Relaxed structures: P-43m Cu3TaTe4(110) on R-3m Ca2PI(10-14)

3 cells of Cu3TaTe4(110) on 4 of Ca2PI(10-14), with [1-10] along [1-210]; the film is strained by +2.7% and +0.3% in the plane and −1.0% along its normal. The learned potential PET-MAD placed the film on the substrate, for up to three pairs of terminations. DFT then relaxed up to 6 Å on each side of the interface, with the rest of the substrate held and the rest of the film rigid, and the same atoms of each slab alone.

The interface (48 Ca, 54 Cu, 24 I, 24 P, 18 Ta and 72 Te atoms), relaxed in r2SCAN+rVV10:
240
Lattice="8.578 0 0 0 17.7756 0 0 0 56" pbc="T T F"
I 2.144 3.005 6.537
I 6.433 3.005 6.537
I 2.144 11.893 6.537
I 6.433 11.893 6.537
Ca 0 5.642 6.584
Ca 4.289 5.642 6.584
Ca 0 14.529 6.584
Ca 4.289 14.529 6.584
P 2.145 7.388 6.671
P 6.434 7.388 6.671
P 2.145 16.276 6.671
P 6.434 16.276 6.671
Ca 0 0.368 6.894
Ca 4.29 0.368 6.894
Ca 0 9.256 6.894
Ca 4.29 9.256 6.894
Ca 2.144 7.644 9.495
Ca 6.433 7.644 9.495
Ca 2.144 16.531 9.495
Ca 6.433 16.531 9.495
P 0 0.621 9.726
P 4.289 0.621 9.726
P 0 9.509 9.726
P 4.289 9.509 9.726
I 4.288 5.045 9.755
I 8.577 5.045 9.755
I 4.288 13.932 9.755
I 8.577 13.932 9.755
Ca 2.145 2.474 9.931
Ca 6.434 2.474 9.931
Ca 2.145 11.362 9.931
Ca 6.434 11.362 9.931
Ca 0 0.82 12.549
Ca 4.289 0.82 12.549
Ca 0 9.708 12.549
Ca 4.289 9.708 12.549
P 2.145 2.679 12.793
P 6.434 2.679 12.793
I 2.145 7.122 12.793
I 6.434 7.122 12.793
P 2.145 11.566 12.793
P 6.434 11.566 12.793
I 2.145 16.01 12.793
I 6.434 16.01 12.793
Ca 0 4.537 13.037
Ca 4.289 4.537 13.037
Ca 0 13.425 13.037
Ca 4.289 13.425 13.037
Ca 2.145 2.89 15.633
Ca 6.434 2.89 15.633
Ca 2.145 11.778 15.633
Ca 6.434 11.778 15.633
I 0 0.304 15.877
I 4.289 0.304 15.877
P 0 4.748 15.877
P 4.289 4.748 15.877
I 0 9.192 15.877
I 4.289 9.192 15.877
P 0 13.636 15.877
P 4.289 13.636 15.877
Ca 2.145 6.607 16.122
Ca 6.434 6.607 16.122
Ca 2.145 15.494 16.122
Ca 6.434 15.494 16.122
Ca 0.004 4.98 18.697
Ca 4.282 4.984 18.741
Ca 0.004 13.818 18.694
Ca 4.286 13.822 18.713
I 6.467 2.374 18.924
I 2.151 11.236 18.887
I 6.44 11.248 18.926
P 6.436 15.698 18.935
I 2.104 2.367 19.018
P 2.124 6.833 18.967
P 6.453 6.834 18.978
P 2.142 15.687 18.952
Ca 4.283 8.707 19.117
Ca 0.011 8.712 19.234
Ca 0.017 17.502 19.234
Ca 4.269 17.54 19.153
Ca 2.22 7.104 21.797
Ca 6.376 7.112 21.807
I 0.103 13.194 21.832
Ca 2.191 15.836 21.791
Ca 6.376 15.848 21.753
P 4.26 9.014 21.881
Ca 6.403 1.717 22.028
I 4.264 4.5 21.992
I 4.236 13.263 22.001
P 4.278 17.75 21.957
P 0.048 8.981 22.1
I 0.131 4.457 22.154
Ca 6.361 10.789 22.227
P 0.026 17.707 22.154
Ca 2.233 1.717 22.321
Ca 2.173 10.762 22.291
Cu 8.202 16.913 24.235
Cu 8.253 9.597 24.268
Cu 7.963 4.316 24.586
Te 6.793 14.704 24.606
Te 6.04 8.394 24.753
Te 6.064 2.668 24.861
Te 0.338 11.348 26.144
Te 0.22 5.709 26.543
Te 0.308 0.009 26.598
Ta 6.609 10.098 26.621
Te 4.581 11.766 26.574
Cu 6.854 13.035 26.616
Ta 6.763 16.174 26.731
Te 4.528 17.532 26.699
Te 4.432 5.798 26.834
Cu 6.628 1.246 26.919
Ta 6.544 4.271 26.862
Cu 6.639 7.141 26.925
Te 2.384 2.716 28.631
Te 2.432 8.685 28.611
Cu 0.309 10.198 28.599
Te 2.442 14.585 28.622
Cu 0.256 4.215 28.712
Cu 4.55 10.232 28.686
Cu 0.333 16.126 28.67
Cu 4.515 4.178 28.823
Te 6.829 14.525 28.799
Cu 4.631 16.007 28.767
Te 6.726 8.769 28.915
Te 6.688 2.736 29.013
Cu 2.398 1.296 30.787
Ta 2.408 4.272 30.785
Te 0.23 5.788 30.785
Te 4.58 5.798 30.787
Cu 2.398 7.221 30.787
Ta 2.408 10.197 30.785
Te 0.23 11.714 30.785
Te 4.58 11.723 30.787
Cu 2.398 13.146 30.787
Ta 2.408 16.122 30.785
Te 0.23 17.639 30.785
Te 4.58 17.648 30.787
Te 6.694 2.738 32.761
Te 6.694 8.664 32.761
Te 6.694 14.589 32.761
Te 2.401 2.736 32.945
Cu 0.265 4.228 32.854
Cu 4.549 4.223 32.852
Te 2.401 8.661 32.945
Cu 4.549 10.148 32.852
Cu 0.265 10.153 32.854
Te 2.401 14.586 32.945
Cu 0.265 16.078 32.854
Cu 4.549 16.073 32.852
Cu 6.687 1.296 34.921
Ta 6.697 4.272 34.92
Te 0.291 5.798 34.922
Te 4.519 5.788 34.919
Cu 6.687 7.221 34.921
Ta 6.697 10.197 34.92
Te 0.291 11.723 34.922
Te 4.519 11.714 34.919
Cu 6.687 13.146 34.921
Ta 6.697 16.122 34.92
Te 0.291 17.648 34.922
Te 4.519 17.639 34.919
Te 2.405 2.738 36.896
Te 2.405 8.664 36.896
Te 2.405 14.589 36.896
Cu 0.26 4.223 36.986
Cu 4.554 4.228 36.988
Cu 0.26 10.148 36.986
Cu 4.554 10.153 36.988
Cu 0.26 16.073 36.986
Cu 4.554 16.078 36.988
Te 6.69 2.736 37.079
Te 6.69 8.661 37.079
Te 6.69 14.586 37.079
Cu 2.398 1.296 39.056
Ta 2.408 4.272 39.054
Te 0.23 5.788 39.054
Te 4.58 5.798 39.056
Cu 2.398 7.221 39.056
Ta 2.408 10.197 39.054
Te 0.23 11.714 39.054
Te 4.58 11.723 39.056
Cu 2.398 13.146 39.056
Ta 2.408 16.122 39.054
Te 0.23 17.639 39.054
Te 4.58 17.648 39.056
Te 6.694 2.738 41.03
Te 6.694 8.664 41.03
Te 6.694 14.589 41.03
Cu 0.265 4.228 41.123
Cu 4.549 4.223 41.121
Cu 4.549 10.148 41.121
Cu 0.265 10.153 41.123
Cu 0.265 16.078 41.123
Cu 4.549 16.073 41.121
Te 2.401 2.736 41.214
Te 2.401 8.661 41.214
Te 2.401 14.586 41.214
Cu 6.687 1.296 43.191
Ta 6.697 4.272 43.189
Te 0.291 5.798 43.191
Te 4.519 5.788 43.189
Cu 6.687 7.221 43.191
Ta 6.697 10.197 43.189
Te 0.291 11.723 43.191
Te 4.519 11.714 43.189
Cu 6.687 13.146 43.191
Ta 6.697 16.122 43.189
Te 0.291 17.648 43.191
Te 4.519 17.639 43.189
Te 2.392 2.738 45.142
Te 2.392 8.664 45.142
Te 2.392 14.589 45.142
Cu 4.552 4.202 45.236
Cu 4.552 10.127 45.236
Cu 4.552 16.052 45.236
Cu 0.252 4.254 45.266
Cu 0.252 10.179 45.266
Cu 0.252 16.104 45.266
Te 6.702 2.741 45.352
Te 6.702 8.666 45.352
Te 6.702 14.592 45.352
Cu 2.408 1.291 47.308
Ta 2.39 4.267 47.311
Te 4.628 5.828 47.264
Cu 2.408 7.216 47.308
Ta 2.39 10.192 47.311
Te 4.628 11.753 47.264
Cu 2.408 13.141 47.308
Ta 2.39 16.117 47.311
Te 4.628 17.678 47.264
Te 0.251 5.766 47.371
Te 0.251 11.691 47.371
Te 0.251 17.616 47.371
Cu 4.395 4.097 49.021
Cu 4.395 10.022 49.021
Cu 4.395 15.948 49.021
Te 2.416 2.708 49.497
Te 2.416 8.634 49.497
Te 2.416 14.559 49.497

The strained slab of P-43m Cu3TaTe4(110) alone (54 Cu, 18 Ta and 72 Te atoms), relaxed in r2SCAN+rVV10:
144
Lattice="8.578 0 0 0 17.7756 0 0 0 38.4" pbc="T T F"
Te 6.68 2.741 6.697
Te 6.693 8.666 6.698
Te 6.686 14.591 6.698
Cu 0.074 4.146 7.155
Cu 0.086 10.069 7.164
Cu 0.081 15.991 7.163
Te 4.545 5.798 8.799
Te 4.545 11.719 8.797
Te 4.543 17.646 8.798
Cu 6.695 1.324 8.878
Ta 6.68 4.299 8.872
Te 0.334 5.863 8.918
Cu 6.7 7.249 8.88
Ta 6.684 10.223 8.872
Te 0.333 11.793 8.922
Cu 6.696 13.174 8.88
Ta 6.68 16.149 8.872
Te 0.332 17.716 8.919
Te 2.416 2.781 10.834
Te 2.416 8.706 10.834
Te 2.416 14.631 10.834
Cu 0.252 4.245 10.94
Cu 4.553 4.303 10.913
Cu 0.252 10.171 10.94
Cu 4.553 10.227 10.913
Cu 0.251 16.096 10.94
Cu 4.552 16.153 10.913
Te 6.678 2.771 11.039
Te 6.68 8.696 11.04
Te 6.678 14.622 11.04
Cu 2.396 1.333 12.998
Ta 2.406 4.309 12.997
Te 0.228 5.825 12.997
Te 4.578 5.835 12.999
Cu 2.396 7.258 12.998
Ta 2.406 10.234 12.997
Te 0.228 11.751 12.997
Te 4.578 11.76 12.999
Cu 2.396 13.183 12.998
Ta 2.406 16.16 12.997
Te 0.228 17.676 12.997
Te 4.578 17.685 12.999
Te 6.692 2.776 14.973
Te 6.692 8.701 14.973
Te 6.692 14.626 14.973
Cu 0.263 4.265 15.065
Cu 4.547 4.26 15.063
Cu 0.263 10.19 15.065
Cu 4.547 10.185 15.063
Cu 0.263 16.116 15.065
Cu 4.547 16.111 15.063
Te 2.399 2.773 15.156
Te 2.399 8.698 15.156
Te 2.399 14.623 15.156
Cu 6.685 1.333 17.133
Ta 6.695 4.309 17.131
Te 0.289 5.835 17.133
Te 4.517 5.825 17.131
Cu 6.685 7.258 17.133
Ta 6.695 10.234 17.131
Te 0.289 11.76 17.133
Te 4.517 11.751 17.131
Cu 6.685 13.183 17.133
Ta 6.695 16.16 17.131
Te 0.289 17.685 17.133
Te 4.517 17.676 17.131
Te 2.403 2.776 19.107
Te 2.403 8.701 19.107
Te 2.403 14.626 19.107
Cu 0.258 4.26 19.198
Cu 4.551 4.265 19.2
Cu 0.258 10.185 19.198
Cu 4.551 10.19 19.2
Cu 0.258 16.111 19.198
Cu 4.551 16.116 19.2
Te 6.688 2.773 19.291
Te 6.688 8.698 19.291
Te 6.688 14.623 19.291
Cu 2.396 1.333 21.268
Ta 2.406 4.309 21.266
Te 0.228 5.825 21.266
Te 4.578 5.835 21.268
Cu 2.396 7.258 21.268
Ta 2.406 10.234 21.266
Te 0.228 11.751 21.266
Te 4.578 11.76 21.268
Cu 2.396 13.183 21.268
Ta 2.406 16.16 21.266
Te 0.228 17.676 21.266
Te 4.578 17.685 21.268
Te 6.692 2.776 23.242
Te 6.692 8.701 23.242
Te 6.692 14.626 23.242
Cu 0.263 4.265 23.334
Cu 4.547 4.26 23.333
Cu 0.263 10.19 23.334
Cu 4.547 10.185 23.333
Cu 0.263 16.116 23.334
Cu 4.547 16.111 23.333
Te 2.399 2.773 23.426
Te 2.399 8.698 23.426
Te 2.399 14.623 23.426
Cu 6.685 1.333 25.402
Ta 6.695 4.309 25.401
Te 0.289 5.835 25.403
Te 4.517 5.825 25.4
Cu 6.685 7.258 25.402
Ta 6.695 10.234 25.401
Te 0.289 11.76 25.403
Te 4.517 11.751 25.4
Cu 6.685 13.183 25.402
Ta 6.695 16.16 25.401
Te 0.289 17.685 25.403
Te 4.517 17.676 25.4
Te 2.39 2.776 27.354
Cu 4.55 4.239 27.448
Te 2.39 8.701 27.354
Cu 4.55 10.164 27.448
Te 2.39 14.626 27.354
Cu 4.55 16.089 27.448
Cu 0.25 4.291 27.477
Cu 0.25 10.216 27.477
Cu 0.25 16.141 27.477
Te 6.7 2.778 27.563
Te 6.7 8.704 27.563
Te 6.7 14.629 27.563
Cu 2.405 1.328 29.52
Ta 2.387 4.304 29.523
Te 4.625 5.865 29.476
Cu 2.405 7.253 29.52
Ta 2.387 10.229 29.523
Te 4.625 11.79 29.476
Cu 2.405 13.178 29.52
Ta 2.387 16.154 29.523
Te 4.625 17.715 29.476
Te 0.249 5.803 29.583
Te 0.249 11.728 29.583
Te 0.249 17.654 29.583
Cu 4.393 4.134 31.232
Cu 4.393 10.059 31.232
Cu 4.393 15.985 31.232
Te 2.414 2.746 31.708
Te 2.414 8.671 31.708
Te 2.414 14.596 31.708
